Relaxed crystal structures

NbSb (P63/mmc), relaxed in r2SCAN+rVV10:
{"group": "P6_3/mmc", "cell": {"a": 3.565, "c": 7.61}, "sites": [["Nb", "2a", 0, 0, 0], ["Sb", "2c", "1/3", "2/3", 0.25]]}

TaSb (P63/mmc), relaxed in r2SCAN+rVV10:
{"group": "P6_3/mmc", "cell": {"a": 3.543, "c": 7.605}, "sites": [["Ta", "2a", 0, 0, 0], ["Sb", "2c", "1/3", "2/3", 0.25]]}

CoSb (P63/mmc), relaxed in PBEsol:
{"group": "P6_3/mmc", "cell": {"a": 3.824, "c": 5.12}, "sites": [["Co", "2a", 0, 0, 0], ["Sb", "2c", "1/3", "2/3", 0.25]]}

NbSb (P-6m2), relaxed in r2SCAN+rVV10:
{"group": "P-6m2", "cell": {"a": 3.584, "c": 3.775}, "sites": [["Nb", "1a", 0, 0, 0], ["Sb", "1d", "1/3", "2/3", 0.5]]}

RhSb (P63/mmc), relaxed in r2SCAN+rVV10:
{"group": "P6_3/mmc", "cell": {"a": 3.967, "c": 5.565}, "sites": [["Rh", "2a", 0, 0, 0], ["Sb", "2c", "1/3", "2/3", 0.25]]}

NbSb (Cmcm), relaxed in r2SCAN+rVV10:
{"group": "Cmcm", "cell": {"a": 3.605, "b": 8.502, "c": 5.69}, "sites": [["Nb", "4a", 0, 0, 0], ["Sb", "4c", 0, 0.2978, 0.25]]}

VSb (Cmcm), relaxed in r2SCAN+rVV10:
{"group": "Cmcm", "cell": {"a": 4.321, "b": 6.738, "c": 5.703}, "sites": [["V", "4a", 0, 0, 0], ["Sb", "4c", 0, 0.3549, 0.25]]}
